Relaxed point defects in Ba2In2Bi3 (C2/m)

Each is one defect in a periodic cell, named by the atoms that it adds and removes. Nearby atoms may have rearranged, and its site needn't be the most stable one. Unless it was free, the lattice is the bulk crystal's, which may come from another functional.

One interstitial H atom (Ba4Bi6HIn4), relaxed in r2SCAN+rVV10 with the lattice free:
15
Lattice="-0.0001 4.9617 0.0001 -0.1047 7.4424 11.8637 8.6337 9.9234 11.7747" pbc="T T T"
In 1.614 7.439 3.444
Bi 1.981 4.958 5.138
Ba 1.077 7.439 7.675
In 3.745 9.92 7.936
H 1.645 9.92 8.577
Bi 4.146 7.439 9.698
Bi 0.358 9.92 10.293
Ba 6.432 9.92 11.105
Ba 1.832 12.401 12.479
Bi 7.877 12.401 13.4
Bi 4.113 9.92 13.803
In 4.541 12.401 15.55
Ba 7.203 14.882 15.867
Bi 6.319 17.363 18.359
In 6.662 14.882 20.073

One interstitial P atom (Ba20Bi30In20P), relaxed in r2SCAN+rVV10 with the lattice free:
71
Lattice="-8.8861 0.1007 -11.9687 8.7921 12.3583 -0.0489 26.4805 24.6847 -12.0879" pbc="T T T"
Bi 21.922 32.167 -21.855
In 19.5 27.166 -20.313
In 22.275 29.692 -20.075
Ba 25.154 32.161 -20.085
In 13.416 22.172 -19.959
Ba 16.448 24.722 -19.964
Bi 10.858 17.324 -18.55
Bi 19.774 24.696 -18.522
Bi 6.594 14.857 -17.554
Bi 15.462 22.227 -17.59
Bi 24.348 29.639 -17.631
In 21.727 29.645 -16.172
Ba 9.935 19.828 -16.139
Ba 18.824 22.246 -16.08
In 21.795 24.726 -16.115
Ba 18.775 27.215 -16.145
In 12.866 22.235 -16.027
In 6.872 17.366 -15.786
In 15.822 19.748 -15.802
In 15.735 24.723 -15.825
In 24.684 27.201 -15.786
Bi 22.013 27.183 -14.38
Bi 13.201 19.719 -14.322
Bi 30.869 34.678 -14.342
Bi 4.401 12.318 -14.21
Bi 0.14 10.046 -13.741
Bi 9.014 17.351 -13.699
Bi 17.896 19.746 -13.67
Bi 17.865 24.75 -13.729
Bi 26.787 27.15 -13.681
Ba -2.269 7.545 -12.57
Ba 6.637 14.85 -12.581
Ba 15.433 22.22 -12.62
Ba 24.3 24.769 -12.593
Ba 24.241 29.578 -12.626
Ba 1.923 7.629 -11.681
Ba 2.134 12.404 -11.472
Ba 19.774 22.223 -11.522
Ba 28.624 29.613 -11.525
Ba 11.137 14.952 -11.31
Bi 8.573 12.371 -10.486
Bi 8.368 17.399 -10.527
Bi 17.331 19.732 -10.464
Bi -0.38 10.017 -10.416
Bi 26.342 27.082 -10.43
P 14.114 15.734 -10.08
Bi 12.942 18.038 -9.994
Bi -4.41 2.527 -9.759
Bi 22.084 24.445 -9.758
Bi 4.34 9.923 -9.748
In 10.453 17.475 -8.443
In 1.69 9.911 -8.306
In 10.593 12.341 -8.326
In 19.393 19.728 -8.33
Ba 7.57 14.873 -8.067
Ba 16.244 17.203 -8.132
Ba 7.622 9.914 -7.992
In 4.655 12.414 -8.039
In 13.521 14.476 -7.933
In 4.613 7.651 -7.761
Bi 10.914 14.992 -6.78
Bi 1.963 7.47 -6.487
Bi 19.721 22.225 -6.541
Bi 6.703 12.421 -5.58
Bi 15.461 19.771 -5.581
Ba 10.077 12.424 -4.14
Ba 1.239 4.934 -4.032
In 12.852 14.805 -3.965
In 4.032 7.409 -3.915
In 6.945 9.941 -3.834
Bi 4.472 4.925 -2.135

One interstitial He atom (Ba20Bi30HeIn20), relaxed in r2SCAN+rVV10 with the lattice free:
71
Lattice="-8.8314 0 -11.9568 8.8503 12.3895 -0.0213 26.5699 24.779 -12.042" pbc="T T T"
Bi 22.127 32.202 -21.806
In 19.526 27.255 -20.278
In 13.57 22.269 -20.01
In 22.425 29.734 -20.02
Ba 25.349 32.207 -19.98
Ba 16.493 24.779 -19.944
Bi 10.986 17.347 -18.49
Bi 19.837 24.779 -18.509
Bi 6.766 14.893 -17.488
Bi 15.616 22.275 -17.51
Bi 24.462 29.736 -17.531
Ba 18.955 22.3 -16.069
Ba 18.955 27.258 -16.069
Ba 10.1 19.817 -16.04
In 13.028 22.269 -15.989
In 21.876 24.779 -16.02
In 21.874 29.733 -16.022
In 15.935 24.779 -15.751
In 24.773 27.256 -15.764
In 7.07 17.352 -15.714
In 15.92 19.816 -15.735
Bi 31.025 34.691 -14.271
Bi 4.477 12.389 -14.227
Bi 13.323 19.812 -14.215
Bi 22.174 27.256 -14.25
Bi 18.013 24.779 -13.651
Bi 26.863 27.253 -13.671
Bi 0.312 9.916 -13.608
Bi 9.16 17.343 -13.627
Bi 18.011 19.825 -13.648
Ba 15.562 22.305 -12.568
Ba 24.408 24.779 -12.583
Ba 24.419 29.733 -12.594
Ba -2.132 7.436 -12.53
Ba 6.712 14.863 -12.546
Ba 11.018 14.863 -11.454
Ba 19.868 22.305 -11.475
Ba 28.712 29.733 -11.491
Ba 2.161 7.436 -11.427
Ba 2.172 12.389 -11.438
Bi -0.283 9.916 -10.35
Bi 8.567 12.389 -10.37
Bi 8.569 17.343 -10.374
Bi 17.419 19.825 -10.395
Bi 26.268 27.253 -10.414
Bi 4.406 9.912 -9.771
Bi 13.257 17.356 -9.807
Bi 22.102 24.779 -9.794
Bi -4.444 2.477 -9.75
In 1.807 9.913 -8.257
In 10.645 12.389 -8.269
In 10.66 17.352 -8.287
In 19.51 19.816 -8.308
In 4.705 7.435 -7.999
Ba 7.625 9.911 -7.952
In 4.703 12.389 -8.001
Ba 7.625 14.868 -7.952
In 13.552 14.899 -8.032
Ba 16.48 17.351 -7.981
Bi 2.117 7.432 -6.491
Bi 10.963 14.894 -6.511
Bi 19.814 22.275 -6.533
He 13.283 12.389 -6.024
Bi 6.743 12.389 -5.513
Bi 15.593 19.822 -5.532
Ba 10.086 12.389 -4.077
Ba 1.231 4.962 -4.041
In 4.155 7.435 -4.001
In 13.009 14.899 -4.011
In 7.054 9.913 -3.744
Bi 4.453 4.967 -2.215

One interstitial N atom (Ba20Bi30In20N), relaxed in r2SCAN+rVV10 with the lattice free:
71
Lattice="-8.8244 0 -11.9555 8.8416 12.3758 -0.0203 26.5422 24.7515 -12.0365" pbc="T T T"
Bi 22.152 32.219 -21.789
In 19.566 27.225 -20.409
In 13.605 22.302 -20.001
In 22.451 29.707 -20.043
Ba 25.339 32.189 -19.982
Ba 16.418 24.955 -19.857
Bi 19.839 24.782 -18.552
Bi 10.998 17.291 -18.532
Bi 15.613 22.272 -17.541
Bi 24.44 29.692 -17.543
Bi 6.058 14.849 -17.111
Ba 10.135 19.813 -16.104
Ba 18.977 22.26 -16.124
Ba 18.942 27.225 -16.079
In 13.017 22.302 -16.01
In 21.851 24.76 -16.025
In 21.851 29.689 -16.025
In 7.156 17.332 -15.782
In 15.911 19.805 -15.757
In 15.998 24.742 -15.802
In 24.836 27.225 -15.714
Bi 13.319 19.803 -14.25
Bi 31.002 34.647 -14.291
Bi 22.201 27.225 -14.237
Bi 4.601 12.309 -14.111
Bi 9.225 17.355 -13.681
Bi 18.023 19.8 -13.674
Bi 18.067 24.719 -13.701
Bi 0.34 9.897 -13.633
Bi 27.097 27.225 -13.582
Ba 6.763 14.849 -12.573
Ba 15.601 22.25 -12.575
Ba 24.444 24.732 -12.633
Ba 24.444 29.718 -12.633
Ba -2.082 7.448 -12.535
Ba 11.004 14.849 -11.45
Ba 19.84 22.272 -11.482
Ba 28.766 29.748 -11.471
Ba 2.157 7.426 -11.442
Ba 2.241 12.326 -11.41
Bi 26.226 27.225 -10.566
Bi 8.517 12.361 -10.4
Bi 8.517 17.337 -10.4
Bi 17.405 19.759 -10.388
Bi -0.278 9.939 -10.348
Bi 13.252 17.391 -9.909
Bi 22.094 24.682 -9.929
Bi -4.359 2.473 -9.793
Bi 4.451 9.855 -9.772
In 10.628 12.383 -8.352
In 13.496 14.849 -8.368
In 10.628 17.315 -8.352
In 1.829 9.922 -8.289
In 19.513 19.776 -8.329
Ba 7.638 9.885 -7.966
In 4.75 12.367 -8.027
Ba 7.669 14.849 -7.956
In 13.588 19.771 -8.026
Ba 16.401 17.119 -7.882
N 15.339 14.849 -7.299
Bi 2.134 7.42 -6.567
Bi 11.076 14.849 -6.649
Bi 19.817 22.278 -6.608
Bi 15.596 19.802 -5.565
Bi 6.739 12.382 -5.527
Ba 10.063 12.31 -4.161
Ba 1.222 5.012 -4.14
In 4.158 7.396 -4.014
In 7.052 9.893 -3.761
In 12.218 14.849 -3.275
Bi 4.584 5.013 -2.136

One interstitial Ni atom (Ba20Bi30In20Ni), relaxed in r2SCAN+rVV10 with the lattice free:
71
Lattice="-8.795 0 -11.8806 8.8223 12.5118 -0.028 26.4941 25.0236 -11.9925" pbc="T T T"
Bi 22.09 32.505 -21.639
In 19.354 27.527 -20.315
In 13.566 22.511 -19.892
Ba 16.488 25.065 -19.886
In 22.349 29.984 -19.923
Ba 25.289 32.538 -19.832
Bi 10.979 17.444 -18.363
Bi 19.801 25.098 -18.391
Bi 15.607 22.593 -17.44
Bi 24.388 30.056 -17.449
Bi 6.816 15.015 -17.343
Ba 10.107 19.984 -15.967
Ba 18.93 22.559 -15.994
In 13.001 17.53 -15.856
In 13.037 22.601 -15.925
In 21.823 25.012 -15.883
Ba 18.98 27.527 -15.909
In 24.725 27.527 -15.819
In 15.899 20.081 -15.687
In 7.101 17.503 -15.594
In 15.924 25.039 -15.622
Bi 30.924 34.914 -14.25
Bi 13.28 20.14 -14.194
Bi 4.475 12.542 -14.097
Bi 22.139 27.527 -14.029
Bi 17.983 20.083 -13.575
Bi 0.339 9.948 -13.52
Bi 9.195 17.513 -13.499
Bi 18.017 25.029 -13.527
Ni 24.606 27.527 -13.306
Ba 6.737 15.015 -12.459
Ba 15.423 17.798 -12.484
Ba 15.539 22.568 -12.485
Ba 24.245 24.744 -12.512
Ba -2.106 7.463 -12.429
Ba 19.841 22.518 -11.384
Ba 28.616 30.069 -11.385
Ba 2.196 7.512 -11.328
Ba 2.149 12.473 -11.301
Ba 10.998 15.015 -11.276
Bi 25.777 27.527 -10.818
Bi 8.562 12.51 -10.267
Bi 8.562 17.52 -10.267
Bi 17.406 20.055 -10.284
Bi -0.239 9.976 -10.229
Bi -4.427 2.503 -9.718
Bi 4.419 10.038 -9.674
Bi 13.213 17.528 -9.689
Bi 22.036 25.014 -9.717
In 10.639 12.507 -8.158
In 10.639 17.524 -8.158
In 19.484 19.983 -8.177
In 1.839 10.047 -8.121
In 4.717 7.52 -7.956
In 4.677 12.558 -7.958
Ba 16.461 17.477 -7.977
Ba 7.617 10.004 -7.868
Ba 7.609 15.015 -7.871
In 13.53 15.015 -7.936
Bi 19.787 22.503 -6.469
Bi 2.142 7.528 -6.413
Bi 10.948 15.015 -6.397
Bi 6.716 12.486 -5.484
Bi 15.58 19.949 -5.532
Ba 1.23 5.078 -4.006
In 4.188 7.429 -3.989
Ba 10.053 12.441 -4.034
In 13.006 15.015 -3.986
In 7.049 9.949 -3.75
Bi 4.448 4.977 -2.189
Bi 0.693 2.503 -1.551

One interstitial Zn atom (Ba20Bi30In20Zn), relaxed in r2SCAN+rVV10 with the lattice free:
71
Lattice="-8.8109 0 -12.0901 8.8103 12.3212 -0.0062 26.4303 24.6423 -12.115" pbc="T T T"
Bi 22.019 32.086 -21.994
In 19.386 27.121 -20.391
In 13.593 22.214 -20.206
In 22.328 29.581 -20.245
Ba 25.222 32.025 -20.125
Ba 16.393 24.696 -20.041
Bi 19.763 24.629 -18.651
Bi 10.952 17.292 -18.645
Bi 15.542 22.176 -17.628
Bi 24.396 29.551 -17.64
Bi 6.651 14.8 -17.36
Ba 10.058 19.763 -16.236
Ba 18.868 22.158 -16.242
In 21.785 24.662 -16.206
Ba 18.838 27.121 -16.213
In 21.785 29.58 -16.206
In 12.942 22.184 -16.14
In 15.865 19.707 -15.87
In 7.018 17.332 -15.766
In 15.828 24.589 -15.772
In 24.701 27.121 -15.848
Bi 13.237 19.699 -14.398
Bi 22.05 27.121 -14.414
Bi 30.858 34.543 -14.411
Bi 4.463 12.201 -14.211
Bi 26.873 27.121 -13.854
Bi 0.338 9.882 -13.788
Bi 9.172 17.292 -13.757
Bi 17.959 19.717 -13.801
Bi 17.983 24.629 -13.763
Ba 24.322 24.667 -12.781
Ba 24.322 29.575 -12.781
Ba 6.662 14.8 -12.723
Ba 15.511 22.127 -12.659
Ba -2.11 7.473 -12.647
Ba 2.128 7.445 -11.579
Ba 10.984 14.8 -11.575
Ba 19.749 22.154 -11.592
Ba 28.543 29.642 -11.568
Ba 2.112 12.279 -11.55
Bi 8.5 12.323 -10.527
Bi 8.5 17.276 -10.527
Bi 26.066 27.121 -10.525
Bi -0.32 9.903 -10.373
Bi 17.301 19.696 -10.385
Bi 13.218 17.314 -10.059
Bi 22.028 24.607 -10.065
Zn 23.372 27.121 -10.118
Bi -4.538 2.479 -9.947
Bi 4.399 9.835 -9.885
In 10.623 12.374 -8.464
In 10.623 17.226 -8.464
In 1.822 9.847 -8.353
In 19.443 19.752 -8.366
In 4.708 12.34 -8.136
Ba 7.514 14.8 -8.111
In 13.593 19.707 -8.11
Ba 7.602 9.896 -8.016
Ba 16.394 17.225 -7.945
In 13.537 14.8 -7.67
Bi 10.825 14.8 -6.686
Bi 2.16 7.35 -6.636
Bi 19.781 22.249 -6.649
Bi 6.776 12.369 -5.532
Bi 15.542 19.745 -5.531
Ba 1.303 4.955 -4.122
Ba 10.114 12.323 -4.128
In 4.132 7.416 -4.037
In 7.055 9.892 -3.767
In 12.715 14.8 -3.76
Bi 4.464 5.077 -2.114
